Relaxed point defects in SnHf2O6 (Pbcn)

Each is one defect in a periodic cell, named by the atoms that it adds and removes. Nearby atoms may have rearranged, and its site needn't be the most stable one. Unless it was free, the lattice is the bulk crystal's, which may come from another functional.

Sc in place of one Hf atom (Hf31O96ScSn16, charge +1), loosely relaxed in r2SCAN:
144
Lattice="0 -11.4733 0 0 -5.7366 10.4629 -14.564 0 0" pbc="T T T"
O -11.03 -9.225 0.351
O -6.168 -9.231 0.41
O -1.324 -9.249 0.449
O -5.95 -6.382 0.437
O -1.097 -6.379 0.426
O -10.793 -6.348 0.361
O -11.053 -3.49 0.418
O -6.171 -3.506 0.406
O -1.352 -3.5 0.434
O -10.774 -0.632 0.353
O -5.946 -0.63 0.454
O -1.075 -0.637 0.456
Hf -9.665 -10.482 1.229
Hf -12.159 -7.611 1.248
Sn -14.532 -10.495 1.336
Hf -4.86 -10.481 1.349
Sn -7.277 -7.653 1.306
Hf -2.433 -7.628 1.337
Hf -9.681 -4.753 1.263
Sn -0.021 -4.763 1.301
Hf -12.116 -1.85 1.277
Sn -7.263 -1.929 1.304
Hf -2.462 -1.874 1.307
Hf -4.877 -4.766 1.35
O -8.577 -12.116 2.147
O -13.191 -9.205 2.111
O -3.766 -12.103 2.243
O -3.498 -9.251 2.246
O -8.375 -9.234 2.191
O -13.474 -6.358 2.219
O -8.596 -6.362 2.164
O -3.774 -6.381 2.246
O -13.271 -3.475 2.188
O -8.375 -3.5 2.198
O -3.538 -3.506 2.233
O -13.419 -12.067 2.291
O -10.724 -10.918 2.908
O -6.172 -8.004 3.027
O -11.028 -7.911 2.96
O -10.783 -5.1 2.992
O -1.141 -5.12 3.016
O -11.051 -2.269 2.997
O -6.164 -2.263 3.034
O -1.372 -2.323 3.005
O -5.944 -10.86 3.068
O -1.061 -10.877 3.083
O -1.326 -8.017 3.064
O -5.962 -5.129 3.067
Sc -11.897 -9.56 3.744
Sn -0.087 -12.578 3.844
Hf -9.688 -12.477 3.857
Sn -7.281 -9.584 3.919
Hf -9.675 -6.716 3.89
Sn -0.078 -6.681 3.887
Hf -12.129 -3.884 3.864
Sn -7.278 -3.834 3.924
Hf -4.865 -12.476 3.962
Hf -2.429 -9.614 3.984
Hf -4.881 -6.748 3.968
Hf -2.474 -3.889 3.961
O -13.238 -13.664 4.771
O -8.388 -13.731 4.811
O -3.47 -13.7 4.848
O -8.612 -10.86 4.778
O -13.673 -9.7 4.827
O -8.375 -7.988 4.799
O -13.435 -5.218 4.803
O -8.611 -5.107 4.787
O -3.764 -10.865 4.862
O -13.405 -8.228 4.899
O -3.517 -7.978 4.85
O -3.786 -5.123 4.868
O -10.848 -12.073 5.563
O -0.974 -12.034 5.614
O -11.02 -9.196 5.641
O -6.172 -9.231 5.64
O -10.812 -6.369 5.603
O -1.118 -6.37 5.64
O -11.077 -3.498 5.601
O -6.169 -3.481 5.641
O -1.287 -3.486 5.641
O -5.952 -12.102 5.677
O -5.958 -6.358 5.688
O -1.457 -9.24 5.767
Hf -12.135 -13.35 6.511
Sn -7.288 -13.375 6.529
Hf -9.714 -10.481 6.491
Sn -7.283 -7.653 6.529
Sn -14.55 -4.805 6.535
Hf -9.707 -4.734 6.5
Hf -2.385 -13.341 6.572
Hf -4.866 -10.483 6.576
Sn -0.054 -10.405 6.642
Hf -12.049 -7.649 6.593
Hf -2.463 -7.594 6.598
Hf -4.87 -4.728 6.587
O -13.237 -14.971 7.384
O -8.386 -14.963 7.423
O -3.472 -14.952 7.439
O -8.624 -12.112 7.386
O -13.454 -12.025 7.38
O -8.385 -9.234 7.42
O -13.448 -6.382 7.429
O -8.615 -6.366 7.373
O -3.744 -12.103 7.458
O -13.236 -9.196 7.494
O -3.561 -9.209 7.494
O -3.786 -6.337 7.484
O -11.053 -13.721 8.213
O -6.165 -13.725 8.245
O -10.793 -10.85 8.227
O -10.79 -5.124 8.215
O -1.301 -13.726 8.278
O -5.95 -10.866 8.288
O -1.14 -10.876 8.297
O -11.029 -7.994 8.267
O -6.19 -7.983 8.262
O -1.334 -7.989 8.299
O -5.956 -5.104 8.297
O -1.094 -5.135 8.262
Hf -12.137 -15.358 9.113
Sn -7.271 -15.287 9.144
Hf -9.701 -12.474 9.112
Sn -7.278 -9.581 9.141
Hf -9.653 -6.728 9.117
Hf -2.409 -15.352 9.192
Hf -4.853 -12.477 9.183
Sn -14.559 -12.444 9.151
Hf -12.124 -9.631 9.172
Hf -2.465 -9.6 9.2
Sn -14.552 -6.72 9.168
Hf -4.889 -6.724 9.189
O -8.573 -16.602 9.984
O -13.226 -13.717 9.976
O -8.382 -13.728 10.043
O -8.602 -10.858 10.005
O -8.376 -8.003 10.043
O -13.442 -16.611 10.062
O -3.762 -16.59 10.087
O -3.497 -13.727 10.073
O -13.465 -10.872 10.059
O -3.779 -10.864 10.09
O -13.227 -7.99 10.051
O -3.533 -7.982 10.072

Sc in place of one Hf atom (Hf31O96ScSn16, atomic moments summing to 0.8 μB), loosely relaxed in r2SCAN:
144
Lattice="0 -11.4733 0 0 -5.7366 10.4629 -14.564 0 0" pbc="T T T"
O -11.05 -9.233 0.368
O -6.172 -9.226 0.414
O -1.332 -9.228 0.445
O -10.785 -6.368 0.381
O -5.952 -6.359 0.447
O -1.107 -6.357 0.417
O -11.057 -3.498 0.387
O -6.173 -3.491 0.411
O -1.325 -3.491 0.449
O -10.789 -0.629 0.38
O -5.95 -0.627 0.446
O -1.105 -0.617 0.411
Sn -14.561 -10.507 1.301
Hf -9.703 -10.475 1.277
Hf -4.859 -10.481 1.346
Hf -12.145 -7.631 1.289
Sn -7.272 -7.643 1.304
Hf -2.425 -7.612 1.344
Sn -0.003 -4.776 1.305
Hf -9.701 -4.747 1.265
Hf -4.856 -4.739 1.348
Hf -12.147 -1.868 1.269
Sn -7.274 -1.912 1.301
Hf -2.414 -1.871 1.35
O -13.242 -9.223 2.128
O -13.471 -12.102 2.187
O -8.596 -12.106 2.159
O -3.771 -12.102 2.237
O -8.372 -9.226 2.193
O -3.511 -9.233 2.235
O -13.463 -6.358 2.196
O -8.602 -6.363 2.165
O -3.773 -6.363 2.235
O -13.233 -3.5 2.164
O -8.381 -3.493 2.191
O -3.503 -3.495 2.236
O -10.756 -10.869 2.98
O -1.108 -10.845 3.027
O -11.036 -7.956 2.979
O -6.168 -7.981 3.03
O -10.783 -5.105 3
O -1.107 -5.113 3.031
O -11.059 -2.243 2.998
O -6.17 -2.25 3.028
O -5.952 -10.85 3.062
O -1.335 -7.979 3.06
O -5.954 -5.109 3.062
O -1.325 -2.236 3.069
Hf -9.707 -12.458 3.873
Sn -0.001 -12.416 3.928
Sc -12.149 -9.6 3.89
Sn -7.268 -9.562 3.919
Hf -9.701 -6.742 3.881
Sn -0.012 -6.7 3.921
Hf -12.145 -3.869 3.882
Sn -7.28 -3.825 3.922
Hf -4.859 -12.47 3.965
Hf -2.424 -9.597 3.963
Hf -4.858 -6.725 3.964
Hf -2.417 -3.857 3.966
O -13.24 -13.72 4.778
O -8.378 -13.715 4.809
O -13.472 -10.881 4.837
O -8.604 -10.841 4.78
O -13.258 -7.957 4.798
O -8.375 -7.983 4.809
O -13.468 -5.11 4.807
O -8.607 -5.105 4.782
O -3.51 -13.714 4.855
O -3.776 -10.844 4.851
O -3.509 -7.974 4.852
O -3.773 -5.104 4.852
O -10.773 -12.111 5.619
O -6.172 -9.226 5.648
O -10.786 -6.365 5.61
O -1.117 -6.35 5.647
O -11.061 -3.501 5.609
O -6.175 -3.488 5.649
O -5.955 -12.097 5.678
O -1.124 -12.095 5.652
O -11.048 -9.225 5.658
O -1.331 -9.226 5.679
O -5.953 -6.361 5.679
O -1.326 -3.493 5.683
Sn -7.281 -13.379 6.538
Hf -12.145 -13.338 6.494
Hf -9.711 -10.474 6.5
Sn 0 -10.513 6.533
Hf -12.141 -7.631 6.484
Sn -7.276 -7.645 6.538
Sn -0.001 -4.78 6.539
Hf -9.701 -4.738 6.495
Hf -2.422 -13.349 6.583
Hf -4.858 -10.48 6.581
Hf -2.422 -7.611 6.58
Hf -4.863 -4.741 6.58
O -13.237 -14.967 7.389
O -8.384 -14.965 7.428
O -13.461 -12.1 7.434
O -8.604 -12.103 7.404
O -13.243 -9.232 7.409
O -8.383 -9.226 7.426
O -13.461 -6.359 7.426
O -8.61 -6.365 7.392
O -3.51 -14.974 7.469
O -3.776 -12.103 7.468
O -3.508 -9.234 7.47
O -3.774 -6.365 7.467
O -11.056 -13.71 8.219
O -10.789 -10.844 8.235
O -11.066 -7.966 8.245
O -10.783 -5.101 8.227
O -6.174 -13.723 8.264
O -1.329 -13.716 8.299
O -1.104 -10.851 8.263
O -5.954 -10.849 8.295
O -6.174 -7.986 8.263
O -1.328 -7.979 8.296
O -5.955 -5.115 8.295
O -1.106 -5.116 8.263
Hf -12.146 -15.331 9.106
Hf -9.702 -12.471 9.115
Hf -12.142 -9.596 9.118
Sn -7.282 -9.569 9.15
Sn -14.561 -6.698 9.15
Hf -9.702 -6.727 9.115
Sn -7.279 -15.305 9.153
Hf -2.42 -15.337 9.195
Hf -4.862 -12.469 9.195
Sn -0.001 -12.434 9.155
Hf -2.418 -9.599 9.195
Hf -4.858 -6.735 9.195
O -13.458 -16.588 10.035
O -8.605 -16.587 10.012
O -13.233 -13.712 10.004
O -8.381 -13.72 10.044
O -13.463 -10.847 10.044
O -8.607 -10.848 10.014
O -13.24 -7.978 10.02
O -8.383 -7.984 10.039
O -3.773 -16.584 10.083
O -3.512 -13.715 10.082
O -3.771 -10.845 10.083
O -3.505 -7.976 10.086
